Relaxed structures from a DFT study of P at the Σ11 (113)[1-10] symmetric tilt grain boundary in fcc Rh

They can include metastable forms and reference structures, such as a clean host or a free molecule. Learned potentials proposed many of the starting structures, and made any amorphous part.

A periodic cell (PRh168), relaxed in r2SCAN with the first 21 atoms held:
169
Lattice="9.4061 4.4566 0 0 8.9132 0 0 0 27.7499" pbc="T T T"
Rh 1.344 3.24 0
Rh 4.031 3.24 0
Rh 6.719 3.24 0
Rh 0 7.696 0
Rh 2.687 7.696 0
Rh 5.375 7.696 0
Rh 8.062 7.696 0
Rh 0 1.211 1.266
Rh 1.344 5.667 1.266
Rh 4.031 5.668 1.266
Rh 6.719 5.668 1.266
Rh 2.687 10.124 1.266
Rh 5.375 10.124 1.266
Rh 8.062 10.124 1.266
Rh 0 1.211 26.484
Rh 1.344 5.667 26.484
Rh 4.031 5.668 26.484
Rh 6.719 5.668 26.484
Rh 2.687 10.124 26.484
Rh 5.375 10.124 26.484
Rh 8.062 10.124 26.484
Rh 2.686 3.649 2.315
Rh 5.373 3.649 2.317
Rh 1.341 8.105 2.315
Rh 4.029 8.105 2.316
Rh 6.717 8.105 2.316
Rh 9.405 8.105 2.315
Rh 8.06 12.562 2.315
Rh 1.343 1.628 3.493
Rh -0.001 6.085 3.493
Rh 2.688 6.085 3.493
Rh 5.374 6.086 3.495
Rh 8.06 6.085 3.493
Rh 4.03 10.541 3.494
Rh 6.717 10.541 3.494
Rh 1.343 4.051 4.623
Rh 4.029 4.051 4.627
Rh 6.717 4.051 4.627
Rh 2.685 8.508 4.624
Rh 5.373 8.508 4.626
Rh 8.061 8.508 4.624
Rh 9.403 12.965 4.623
Rh 2.682 2.027 5.765
Rh 1.342 6.484 5.764
Rh 4.028 6.483 5.769
Rh 6.716 6.484 5.768
Rh 9.402 6.484 5.764
Rh 5.372 10.939 5.767
Rh 8.062 10.94 5.765
Rh 0.002 4.459 6.904
Rh 2.686 4.46 6.907
Rh 5.373 4.459 6.908
Rh 8.059 4.46 6.907
Rh 1.337 8.916 6.904
Rh 4.027 8.914 6.905
Rh 6.719 8.914 6.905
Rh 1.339 2.437 8.046
Rh 4.026 2.433 8.04
Rh 0.002 6.893 8.047
Rh 2.684 6.891 8.05
Rh 8.063 6.891 8.05
Rh 6.721 11.346 8.041
Rh 5.373 6.888 8.052
Rh 1.34 4.871 9.195
Rh 4.026 4.865 9.19
Rh 6.719 4.865 9.191
Rh 9.404 4.87 9.195
Rh 2.675 9.322 9.179
Rh 5.373 9.317 9.177
Rh 8.07 9.322 9.179
Rh 0 2.838 10.331
Rh 2.671 2.836 10.316
Rh 5.372 2.824 10.3
Rh 1.338 7.295 10.331
Rh 4.019 7.284 10.322
Rh 6.724 7.283 10.322
Rh 8.072 11.749 10.316
Rh 1.334 0.817 11.514
Rh 0.005 5.274 11.514
Rh 2.677 5.274 11.512
Rh 5.373 5.258 11.494
Rh 8.068 5.273 11.513
Rh 4.002 9.718 11.452
Rh 6.742 9.717 11.453
Rh 4.022 3.24 12.501
Rh 6.72 3.239 12.502
Rh 5.371 7.686 12.534
Rh 1.335 3.257 12.586
Rh 0.002 7.713 12.587
Rh 2.675 7.714 12.573
Rh 8.067 7.714 12.574
Rh 5.37 10.01 13.637
Rh 4.035 5.761 13.822
Rh 6.706 5.762 13.821
Rh 2.646 10.133 13.828
Rh 8.094 10.133 13.83
Rh 1.35 5.68 13.854
Rh 9.392 5.68 13.854
Rh 3.794 3.468 14.971
Rh 6.956 3.472 14.969
Rh 1.27 3.257 15.144
Rh 0.071 7.714 15.145
Rh 2.68 7.716 15.12
Rh 5.372 7.699 15.124
Rh 8.065 7.715 15.12
P 5.377 11.06 15.543
Rh 1.324 0.85 16.214
Rh 0.019 5.306 16.214
Rh 5.374 5.307 16.209
Rh 2.656 5.33 16.259
Rh 8.094 5.331 16.261
Rh 3.899 9.641 16.287
Rh 6.85 9.64 16.288
Rh 2.654 2.876 17.407
Rh 1.353 7.329 17.412
Rh 4.04 7.293 17.412
Rh 6.708 7.291 17.412
Rh 9.396 7.33 17.413
Rh 8.094 11.788 17.406
Rh 5.373 2.936 17.577
Rh 0.002 0.443 18.556
Rh 1.341 4.899 18.556
Rh 4.01 4.905 18.555
Rh 6.739 4.904 18.555
Rh 2.675 9.349 18.579
Rh 5.375 9.324 18.586
Rh 8.074 9.349 18.579
Rh 4.005 2.444 19.719
Rh 1.333 2.465 19.7
Rh 0.01 6.921 19.7
Rh 2.686 6.917 19.704
Rh 5.375 6.909 19.701
Rh 8.063 6.917 19.704
Rh 6.744 11.357 19.718
Rh 0.004 4.483 20.843
Rh 2.684 4.482 20.845
Rh 5.374 4.476 20.838
Rh 8.065 4.482 20.844
Rh 1.337 8.94 20.844
Rh 4.027 8.93 20.85
Rh 6.722 8.93 20.851
Rh 2.683 2.045 21.986
Rh 1.342 6.503 21.983
Rh 4.031 6.498 21.984
Rh 6.715 6.499 21.984
Rh 9.404 6.503 21.983
Rh 5.373 10.955 21.987
Rh 8.063 10.958 21.985
Rh 1.344 4.067 23.127
Rh 4.031 4.067 23.123
Rh 6.717 4.067 23.122
Rh 2.685 8.522 23.126
Rh 5.374 8.521 23.125
Rh 8.063 8.522 23.126
Rh 9.403 12.979 23.127
Rh 1.341 1.638 24.258
Rh 0.001 6.095 24.258
Rh 2.686 6.095 24.255
Rh 5.374 6.094 24.256
Rh 8.062 6.095 24.256
Rh 4.03 10.551 24.257
Rh 6.718 10.551 24.256
Rh 2.687 3.653 25.435
Rh 5.373 3.653 25.434
Rh 1.341 8.109 25.435
Rh 4.029 8.109 25.435
Rh 6.717 8.109 25.435
Rh 9.405 8.109 25.435
Rh 8.059 12.566 25.435

A slab (PRh168), relaxed in r2SCAN with the first 21 atoms held:
169
Lattice="9.4061 4.4566 0 0 8.9132 0 0 0 39.15" pbc="T T F"
Rh 1.341 5.662 18.885
Rh 4.028 5.662 18.885
Rh 6.716 5.662 18.885
Rh 9.403 5.662 18.885
Rh 2.685 10.119 18.885
Rh 5.372 10.119 18.885
Rh 8.059 10.119 18.885
Rh 1.341 3.236 20.149
Rh 4.028 3.236 20.149
Rh 6.716 3.236 20.149
Rh 2.685 7.693 20.149
Rh 5.372 7.693 20.149
Rh 8.059 7.693 20.149
Rh 9.403 12.149 20.149
Rh 1.341 5.663 21.413
Rh 4.028 5.664 21.413
Rh 6.716 5.664 21.413
Rh 9.403 5.664 21.413
Rh 2.685 10.12 21.413
Rh 5.372 10.12 21.413
Rh 8.059 10.12 21.413
P 2.685 3.845 5.732
Rh 2.685 1.286 6.389
Rh 1.333 5.677 6.417
Rh 4.035 5.677 6.417
Rh 6.71 5.697 6.475
Rh 9.361 5.677 6.456
Rh 5.414 10.133 6.455
Rh 8.065 10.153 6.475
Rh 6.736 3.252 7.447
Rh 2.685 7.723 7.42
Rh 5.375 7.721 7.448
Rh 8.041 7.709 7.448
Rh 9.403 12.178 7.448
Rh 1.29 3.237 7.456
Rh 4.08 3.237 7.457
Rh 1.347 0.806 8.615
Rh 0.004 5.25 8.644
Rh 2.684 5.257 8.65
Rh 5.364 5.25 8.644
Rh 8.055 5.254 8.648
Rh 4.022 9.718 8.616
Rh 6.72 9.711 8.648
Rh 2.685 2.831 9.794
Rh 5.388 2.834 9.804
Rh 1.342 7.296 9.761
Rh 4.026 7.296 9.761
Rh 6.71 7.288 9.779
Rh 9.386 7.291 9.804
Rh 8.064 11.744 9.779
Rh 1.343 4.864 10.909
Rh 4.025 4.864 10.91
Rh 6.715 4.862 10.919
Rh 9.402 4.864 10.907
Rh 2.685 9.323 10.899
Rh 5.373 9.32 10.907
Rh 8.061 9.319 10.919
Rh 0 6.89 12.05
Rh 2.684 6.894 12.046
Rh 1.336 2.434 12.055
Rh 4.032 2.434 12.056
Rh 5.368 6.89 12.051
Rh 8.049 6.887 12.069
Rh 6.724 11.344 12.069
Rh 2.683 4.459 13.218
Rh 5.368 4.458 13.22
Rh 8.062 4.457 13.215
Rh 1.343 8.916 13.211
Rh 4.024 8.916 13.212
Rh 6.711 8.915 13.216
Rh 9.404 8.915 13.22
Rh 1.341 6.484 14.35
Rh 4.026 6.483 14.35
Rh 2.683 2.026 14.352
Rh 6.713 6.482 14.351
Rh 9.403 6.483 14.354
Rh 5.369 10.94 14.354
Rh 8.059 10.939 14.351
Rh 1.34 4.049 15.505
Rh 4.027 4.049 15.505
Rh 6.716 4.049 15.505
Rh 2.684 8.506 15.501
Rh 5.371 8.505 15.502
Rh 8.058 8.506 15.506
Rh 9.403 12.961 15.503
Rh 1.339 1.623 16.643
Rh 2.684 6.081 16.642
Rh 5.372 6.08 16.641
Rh 8.058 6.08 16.642
Rh 4.029 10.537 16.642
Rh 6.716 10.537 16.642
Rh 9.402 10.537 16.641
Rh 2.684 3.644 17.822
Rh 5.371 3.644 17.823
Rh 1.341 8.101 17.821
Rh 4.027 8.101 17.821
Rh 6.714 8.101 17.821
Rh 9.402 8.101 17.822
Rh 8.059 12.557 17.821
Rh 2.683 3.645 22.473
Rh 5.371 3.646 22.473
Rh 1.34 8.102 22.473
Rh 4.027 8.102 22.473
Rh 6.714 8.102 22.473
Rh 9.402 8.102 22.473
Rh 8.058 12.559 22.473
Rh 1.34 1.626 23.655
Rh 2.684 6.083 23.656
Rh 5.371 6.083 23.655
Rh 8.059 6.083 23.655
Rh 4.027 10.54 23.656
Rh 6.715 10.54 23.655
Rh 9.402 10.54 23.655
Rh 1.34 4.053 24.797
Rh 4.027 4.053 24.797
Rh 6.715 4.053 24.797
Rh 2.684 8.51 24.797
Rh 5.371 8.51 24.797
Rh 8.059 8.51 24.797
Rh 9.402 12.966 24.797
Rh 2.683 2.029 25.935
Rh 1.339 6.486 25.935
Rh 4.027 6.486 25.935
Rh 6.714 6.486 25.935
Rh 9.402 6.486 25.935
Rh 5.371 10.942 25.935
Rh 8.058 10.942 25.935
Rh 2.683 4.462 27.096
Rh 5.371 4.462 27.096
Rh 8.058 4.462 27.096
Rh 1.34 8.918 27.096
Rh 4.027 8.918 27.096
Rh 6.715 8.918 27.096
Rh 9.402 8.918 27.096
Rh 1.341 2.437 28.24
Rh 4.028 2.437 28.24
Rh 2.684 6.894 28.241
Rh 5.372 6.894 28.24
Rh 8.059 6.894 28.24
Rh 6.716 11.35 28.24
Rh 9.403 11.35 28.24
Rh 1.34 4.865 29.371
Rh 4.028 4.865 29.371
Rh 6.715 4.865 29.371
Rh 9.403 4.865 29.371
Rh 2.684 9.322 29.371
Rh 5.372 9.322 29.371
Rh 8.059 9.322 29.371
Rh 2.684 2.821 30.505
Rh 5.372 2.821 30.505
Rh 1.34 7.277 30.505
Rh 4.028 7.277 30.505
Rh 6.715 7.277 30.505
Rh 9.403 7.277 30.505
Rh 8.059 11.734 30.505
Rh 1.341 0.828 31.709
Rh 2.685 5.284 31.709
Rh 5.373 5.284 31.709
Rh 8.06 5.284 31.709
Rh 4.029 9.741 31.709
Rh 6.716 9.741 31.71
Rh 9.404 9.741 31.709
Rh 1.34 3.274 32.673
Rh 4.027 3.274 32.673
Rh 6.715 3.274 32.673
Rh 2.683 7.731 32.673
Rh 5.371 7.731 32.673
Rh 8.058 7.731 32.673
Rh 9.402 12.187 32.673

A slab (PRh167), relaxed in r2SCAN with the first 21 atoms held:
168
Lattice="9.4061 4.4566 0 0 8.9132 0 0 0 39.15" pbc="T T F"
Rh 1.341 5.662 18.885
Rh 4.028 5.662 18.885
Rh 6.716 5.662 18.885
Rh 9.403 5.662 18.885
Rh 2.685 10.119 18.885
Rh 5.372 10.119 18.885
Rh 8.059 10.119 18.885
Rh 1.341 3.236 20.149
Rh 4.028 3.236 20.149
Rh 6.716 3.236 20.149
Rh 2.685 7.693 20.149
Rh 5.372 7.693 20.149
Rh 8.059 7.693 20.149
Rh 9.403 12.149 20.149
Rh 1.341 5.663 21.413
Rh 4.028 5.664 21.413
Rh 6.716 5.664 21.413
Rh 9.403 5.664 21.413
Rh 2.685 10.12 21.413
Rh 5.372 10.12 21.413
Rh 8.059 10.12 21.413
Rh 1.339 5.7 6.478
Rh 4.027 5.701 6.478
Rh 6.714 5.701 6.478
Rh 9.402 5.7 6.478
Rh 2.683 10.157 6.478
Rh 5.371 10.157 6.478
Rh 8.058 10.157 6.478
Rh 1.341 3.256 7.441
Rh 4.028 3.255 7.441
Rh 6.716 3.255 7.441
Rh 2.685 7.712 7.441
Rh 5.372 7.712 7.441
Rh 8.06 7.712 7.441
Rh 9.403 12.169 7.441
Rh 1.34 0.791 8.647
Rh 2.684 5.247 8.647
Rh 5.372 5.247 8.647
Rh 8.059 5.247 8.647
Rh 4.028 9.704 8.647
Rh 6.715 9.704 8.647
Rh 9.403 9.704 8.647
Rh 2.684 2.836 9.777
Rh 5.371 2.835 9.777
Rh 1.34 7.292 9.777
Rh 4.028 7.292 9.777
Rh 6.715 7.292 9.777
Rh 9.402 7.292 9.777
Rh 8.059 11.749 9.777
Rh 1.341 4.864 10.913
Rh 4.028 4.864 10.913
Rh 6.716 4.864 10.913
Rh 9.403 4.864 10.913
Rh 2.685 9.321 10.913
Rh 5.372 9.321 10.913
Rh 8.059 9.321 10.913
Rh 1.34 2.433 12.052
Rh 4.027 2.433 12.053
Rh 2.683 6.89 12.052
Rh 5.371 6.89 12.053
Rh 8.058 6.89 12.053
Rh 6.715 11.346 12.053
Rh 9.402 11.346 12.052
Rh 2.683 4.458 13.217
Rh 5.371 4.458 13.217
Rh 8.058 4.458 13.217
Rh 1.339 8.915 13.217
Rh 4.027 8.914 13.217
Rh 6.714 8.914 13.217
Rh 9.402 8.915 13.217
Rh 2.683 2.026 14.351
Rh 1.339 6.482 14.352
Rh 4.027 6.482 14.352
Rh 6.714 6.482 14.351
Rh 9.402 6.482 14.351
Rh 5.371 10.939 14.351
Rh 8.058 10.939 14.352
Rh 1.34 4.048 15.505
Rh 4.027 4.048 15.504
Rh 6.715 4.048 15.505
Rh 2.684 8.505 15.504
Rh 5.371 8.505 15.504
Rh 8.059 8.505 15.504
Rh 9.402 12.961 15.504
Rh 1.34 1.623 16.642
Rh 2.683 6.08 16.642
Rh 5.371 6.079 16.643
Rh 8.058 6.08 16.642
Rh 4.028 10.537 16.642
Rh 6.715 10.536 16.642
Rh 9.403 10.537 16.642
Rh 2.684 3.644 17.821
Rh 5.371 3.644 17.821
Rh 1.34 8.101 17.821
Rh 4.027 8.101 17.821
Rh 6.715 8.1 17.822
Rh 9.402 8.101 17.822
Rh 8.059 12.557 17.821
Rh 2.683 3.646 22.472
Rh 5.371 3.647 22.474
Rh 1.34 8.102 22.475
Rh 4.027 8.101 22.473
Rh 6.715 8.103 22.474
Rh 9.402 8.103 22.471
Rh 8.058 12.557 22.473
Rh 1.34 1.626 23.655
Rh 2.685 6.083 23.657
Rh 5.374 6.084 23.658
Rh 8.059 6.082 23.653
Rh 4.027 10.538 23.654
Rh 6.712 10.541 23.658
Rh 9.401 10.54 23.657
Rh 1.34 4.052 24.795
Rh 4.027 4.051 24.794
Rh 6.717 4.052 24.798
Rh 2.682 8.509 24.8
Rh 5.37 8.509 24.797
Rh 8.06 8.509 24.794
Rh 9.404 12.966 24.8
Rh 2.682 2.027 25.937
Rh 1.34 6.486 25.94
Rh 4.026 6.483 25.935
Rh 6.713 6.485 25.933
Rh 9.404 6.484 25.936
Rh 5.372 10.941 25.933
Rh 8.059 10.94 25.936
Rh 2.685 4.457 27.094
Rh 5.373 4.461 27.095
Rh 8.06 4.458 27.1
Rh 1.339 8.918 27.109
Rh 4.026 8.914 27.099
Rh 6.713 8.918 27.096
Rh 9.4 8.914 27.095
Rh 1.34 2.441 28.235
Rh 4.048 2.43 28.212
Rh 2.687 6.892 28.244
Rh 5.371 6.888 28.246
Rh 8.039 6.886 28.212
Rh 6.716 11.344 28.246
Rh 9.399 11.349 28.246
Rh 1.34 4.881 29.361
Rh 4.029 4.86 29.369
Rh 6.712 4.857 29.374
Rh 9.404 4.876 29.378
Rh 2.682 9.332 29.377
Rh 5.375 9.314 29.374
Rh 8.059 9.315 29.369
Rh 2.685 2.82 30.505
Rh 5.354 2.814 30.517
Rh 1.34 7.281 30.524
Rh 4.028 7.282 30.505
Rh 6.733 7.271 30.517
Rh 9.404 7.278 30.51
Rh 8.059 11.737 30.508
Rh 0.009 5.28 31.715
Rh 2.675 5.282 31.712
Rh 5.356 5.272 31.709
Rh 8.045 5.266 31.701
Rh 4.043 9.723 31.7
Rh 6.733 9.728 31.711
Rh 1.342 0.862 31.758
P 1.348 3.359 32.374
Rh 4.026 3.251 32.695
Rh 6.708 3.265 32.678
Rh 2.698 7.74 32.685
Rh 5.378 7.723 32.678
Rh 8.053 7.706 32.696
Rh 9.389 12.197 32.686

A slab (PRh168), relaxed in r2SCAN with the first 21 atoms held:
169
Lattice="9.4061 4.4566 0 0 8.9132 0 0 0 39.15" pbc="T T F"
Rh 1.341 5.662 18.885
Rh 4.028 5.662 18.885
Rh 6.716 5.662 18.885
Rh 9.403 5.662 18.885
Rh 2.685 10.119 18.885
Rh 5.372 10.119 18.885
Rh 8.059 10.119 18.885
Rh 1.341 3.236 20.149
Rh 4.028 3.236 20.149
Rh 6.716 3.236 20.149
Rh 2.685 7.693 20.149
Rh 5.372 7.693 20.149
Rh 8.059 7.693 20.149
Rh 9.403 12.149 20.149
Rh 1.341 5.663 21.413
Rh 4.028 5.664 21.413
Rh 6.716 5.664 21.413
Rh 9.403 5.664 21.413
Rh 2.685 10.12 21.413
Rh 5.372 10.12 21.413
Rh 8.059 10.12 21.413
P 1.34 2.612 5.349
Rh 1.338 5.709 6.435
Rh 9.33 5.663 6.372
Rh 2.753 10.119 6.373
Rh 4.029 5.704 6.47
Rh 6.696 5.711 6.472
Rh 5.388 10.168 6.472
Rh 8.054 10.161 6.47
Rh 6.734 3.267 7.444
Rh 5.351 7.723 7.444
Rh 1.339 3.291 7.477
Rh 4.069 3.261 7.461
Rh 0.005 7.708 7.454
Rh 2.674 7.707 7.455
Rh 8.015 7.719 7.461
Rh 1.34 0.783 8.635
Rh 2.681 5.247 8.637
Rh 5.372 5.256 8.649
Rh 8.069 5.263 8.645
Rh 4.015 9.719 8.646
Rh 6.711 9.713 8.649
Rh 9.403 9.704 8.637
Rh 2.689 2.829 9.776
Rh 5.374 2.838 9.781
Rh 1.339 7.293 9.776
Rh 4.023 7.297 9.775
Rh 6.709 7.295 9.781
Rh 9.395 7.286 9.776
Rh 8.06 11.754 9.775
Rh 1.339 4.861 10.911
Rh 4.024 4.868 10.914
Rh 6.708 4.867 10.922
Rh 9.4 4.869 10.91
Rh 2.684 9.326 10.91
Rh 5.376 9.323 10.922
Rh 8.061 9.325 10.913
Rh 1.339 2.435 12.051
Rh 4.031 2.435 12.061
Rh 2.681 6.892 12.052
Rh 5.367 6.893 12.053
Rh 8.052 6.891 12.061
Rh 6.716 11.349 12.052
Rh 9.403 11.348 12.052
Rh 2.682 4.459 13.218
Rh 5.371 4.46 13.215
Rh 8.061 4.459 13.214
Rh 1.339 8.917 13.216
Rh 4.022 8.916 13.214
Rh 6.712 8.916 13.215
Rh 9.401 8.916 13.218
Rh 2.681 2.028 14.351
Rh 1.338 6.484 14.352
Rh 4.025 6.484 14.352
Rh 6.713 6.485 14.354
Rh 9.402 6.484 14.351
Rh 5.37 10.941 14.354
Rh 8.058 10.941 14.352
Rh 1.339 4.049 15.504
Rh 6.715 4.049 15.504
Rh 4.027 4.05 15.503
Rh 2.683 8.506 15.504
Rh 5.369 8.506 15.504
Rh 8.057 8.507 15.503
Rh 9.402 12.963 15.504
Rh 1.339 1.624 16.643
Rh 2.683 6.08 16.642
Rh 5.372 6.081 16.641
Rh 8.057 6.082 16.642
Rh 4.028 10.538 16.642
Rh 6.713 10.538 16.64
Rh 9.402 10.537 16.643
Rh 2.683 3.644 17.823
Rh 5.37 3.645 17.822
Rh 1.34 8.101 17.822
Rh 4.027 8.101 17.82
Rh 6.715 8.101 17.822
Rh 9.402 8.101 17.823
Rh 8.058 12.558 17.82
Rh 2.683 3.646 22.473
Rh 5.371 3.646 22.473
Rh 1.34 8.102 22.473
Rh 4.027 8.102 22.473
Rh 6.715 8.102 22.474
Rh 9.402 8.102 22.473
Rh 8.059 12.559 22.473
Rh 1.34 1.627 23.655
Rh 2.684 6.084 23.655
Rh 5.372 6.084 23.655
Rh 8.059 6.084 23.656
Rh 4.028 10.54 23.656
Rh 6.715 10.54 23.655
Rh 9.403 10.54 23.655
Rh 1.341 4.054 24.798
Rh 4.028 4.054 24.797
Rh 6.715 4.054 24.797
Rh 2.684 8.511 24.797
Rh 5.372 8.511 24.797
Rh 8.059 8.511 24.797
Rh 9.403 12.967 24.797
Rh 2.684 2.03 25.936
Rh 1.34 6.487 25.936
Rh 4.028 6.487 25.936
Rh 6.715 6.487 25.936
Rh 9.403 6.487 25.936
Rh 5.371 10.943 25.936
Rh 8.059 10.943 25.936
Rh 2.684 4.463 27.096
Rh 5.372 4.463 27.097
Rh 8.059 4.463 27.096
Rh 1.341 8.919 27.097
Rh 4.028 8.919 27.097
Rh 6.716 8.919 27.097
Rh 9.403 8.919 27.097
Rh 1.342 2.438 28.241
Rh 4.029 2.438 28.241
Rh 2.685 6.895 28.241
Rh 5.373 6.895 28.241
Rh 8.06 6.895 28.241
Rh 6.717 11.352 28.241
Rh 9.404 11.352 28.241
Rh 1.342 4.867 29.371
Rh 4.029 4.867 29.371
Rh 6.716 4.867 29.371
Rh 9.404 4.867 29.371
Rh 2.685 9.323 29.371
Rh 5.373 9.323 29.371
Rh 8.06 9.323 29.371
Rh 2.685 2.822 30.505
Rh 5.373 2.822 30.505
Rh 1.342 7.279 30.505
Rh 4.029 7.279 30.505
Rh 6.716 7.279 30.505
Rh 9.404 7.279 30.505
Rh 8.06 11.736 30.505
Rh 1.343 0.829 31.709
Rh 2.686 5.286 31.709
Rh 5.374 5.286 31.709
Rh 8.061 5.286 31.709
Rh 4.03 9.743 31.709
Rh 6.718 9.743 31.709
Rh 9.405 9.743 31.709
Rh 1.341 3.276 32.673
Rh 4.028 3.276 32.673
Rh 6.716 3.276 32.673
Rh 2.685 7.732 32.673
Rh 5.372 7.732 32.673
Rh 8.059 7.732 32.673
Rh 9.403 12.189 32.673
